Relaxed structures: F-43m BeTe(100) on P-4m2 Ga2AsP(001) [zincblende (100)]

2 cells of BeTe(100) on 2 of Ga2AsP(001), with [001] along [110]; the film is strained by −2.0% and −2.0% in the plane and +1.7% along its normal. The learned potential PET-MAD placed the film on the substrate, for up to three pairs of terminations. DFT then relaxed up to 6 Å on each side of the interface, with the rest of the substrate held and the rest of the film rigid, and the same atoms of each slab alone.

The interface (8 As, 14 Be, 16 Ga, 8 P and 14 Te atoms), relaxed in r2SCAN+rVV10:
60
Lattice="3.9122 3.9122 0 -3.9122 3.9122 0 0 0 53.76" pbc="T T F"
Ga -1.956 3.915 7.016
As 0.32 3.918 7.129
As 3.59 3.916 7.135
Ga -0.001 1.961 8.658
Ga 0.001 5.872 8.661
P -1.954 1.963 10.034
P -1.957 5.862 10.034
Ga -1.956 3.912 11.365
Ga 1.956 3.912 11.365
As 0 0 12.804
As 0 3.912 12.804
Ga 0 1.956 14.243
Ga 0 5.868 14.243
P -1.956 1.956 15.585
P 1.956 1.956 15.585
Ga -1.956 3.912 16.926
Ga 1.956 3.912 16.926
As 0 0 18.365
As 0 3.912 18.365
Ga 0 1.956 19.804
Ga 0 5.868 19.804
P -1.956 1.956 21.146
P 1.956 1.956 21.146
Ga -1.955 3.912 22.488
Ga 1.957 3.912 22.475
As 0.01 3.909 23.914
As 3.904 3.909 23.915
Ga 0.002 1.952 25.348
Ga 0.001 5.864 25.348
P -1.955 2.057 26.701
P -1.954 5.755 26.701
Ga 1.958 3.906 27.818
Be -1.955 3.906 27.872
Te -3.826 3.904 29.479
Te -0.083 3.904 29.48
Be 0.002 1.948 30.893
Be 0.002 5.86 30.894
Te -1.954 5.869 32.325
Te 1.958 5.852 32.326
Be -1.954 3.905 33.748
Be 1.958 3.904 33.758
Te 0.002 3.906 35.179
Te 0.002 7.818 35.179
Be 0.002 1.95 36.615
Be 0.002 5.862 36.615
Te -1.954 5.862 38.051
Te 1.958 5.862 38.051
Be -1.954 3.906 39.486
Be 1.958 3.906 39.486
Te 0.002 3.906 40.922
Te 0.002 7.818 40.922
Be 0.002 1.95 42.358
Be 0.002 5.862 42.358
Te -1.942 5.864 43.765
Te 1.929 5.865 43.821
Be 2.009 3.84 45.311
Be -1.904 3.974 45.31
Be 0.429 5.86 46.003
Te 0.052 0.136 46.761
Te 0.052 3.761 46.76

The strained slab of F-43m BeTe(100) alone (14 Be and 14 Te atoms), relaxed in r2SCAN+rVV10:
28
Lattice="3.9122 3.9122 0 -3.9122 3.9122 0 0 0 30.72" pbc="T T F"
Te 0.156 3.963 6.655
Te 3.761 3.963 6.656
Be -1.954 4.347 7.304
Be -0.057 2.003 8.124
Be 0.063 5.915 8.124
Te -1.953 1.973 9.645
Te -1.953 5.852 9.605
Be -1.953 3.91 11.058
Be 1.959 3.934 11.051
Te 0.003 3.903 12.481
Te 0.003 7.816 12.481
Be 0.003 1.947 13.917
Be 0.003 5.859 13.917
Te -1.953 5.859 15.352
Te 1.959 5.859 15.352
Be -1.953 3.903 16.788
Be 1.959 3.903 16.788
Te 0.003 3.903 18.224
Te 0.003 7.816 18.224
Be 0.003 1.947 19.659
Be 0.003 5.859 19.659
Te -1.94 5.861 21.067
Te 1.93 5.862 21.123
Be 2.01 3.838 22.612
Be -1.903 3.971 22.612
Be 0.43 5.858 23.305
Te 0.053 0.134 24.063
Te 0.053 3.758 24.062

The interface (8 As, 14 Be, 16 Ga, 8 P and 14 Te atoms), relaxed in r2SCAN+rVV10:
60
Lattice="3.9122 3.9122 0 -3.9122 3.9122 0 0 0 53.76" pbc="T T F"
Ga -0.003 5.868 6.98
P -1.734 1.958 7.094
P 1.727 1.96 7.097
Ga -1.958 3.914 8.523
Ga 1.952 3.914 8.526
As -0.003 0.003 9.986
As -0.002 3.91 9.987
Ga 0 1.956 11.41
Ga 0 5.868 11.41
P -1.956 1.956 12.752
P 1.956 1.956 12.752
Ga -1.956 3.912 14.093
Ga 1.956 3.912 14.093
As 0 0 15.532
As 0 3.912 15.532
Ga 0 1.956 16.971
Ga 0 5.868 16.971
P -1.956 1.956 18.313
P 1.956 1.956 18.313
Ga -1.956 3.912 19.654
Ga 1.956 3.912 19.654
As 0 0 21.094
As 0 3.912 21.094
Ga 0.001 1.956 22.517
Ga 0.001 5.87 22.532
P -1.944 1.951 23.859
P 1.945 1.952 23.859
Ga -1.953 3.908 25.199
Ga 1.958 3.907 25.201
As 0.001 4.037 26.641
As 0.004 7.688 26.64
Ga 0.002 1.95 27.833
Be 0.001 5.861 27.919
Te -1.868 5.86 29.502
Te 1.872 5.862 29.501
Be -1.956 3.904 30.92
Be 1.956 3.905 30.919
Te 0 0 32.345
Te 0.001 3.896 32.345
Be -0.003 1.948 33.783
Be -0.002 5.862 33.774
Te -1.958 5.86 35.198
Te 1.954 5.86 35.198
Be -1.958 3.904 36.634
Be 1.954 3.904 36.634
Te -0.002 3.904 38.07
Te -0.002 7.816 38.07
Be -0.002 1.947 39.505
Be -0.002 5.86 39.505
Te -1.958 5.86 40.941
Te 1.954 5.86 40.941
Be -1.958 3.904 42.377
Be 1.954 3.904 42.377
Te -3.901 3.905 43.784
Te -0.03 3.906 43.84
Be 0.049 1.882 45.329
Be 0.049 5.927 45.329
Be -1.53 3.901 46.022
Te 2.005 2.09 46.78
Te 2.004 5.715 46.779
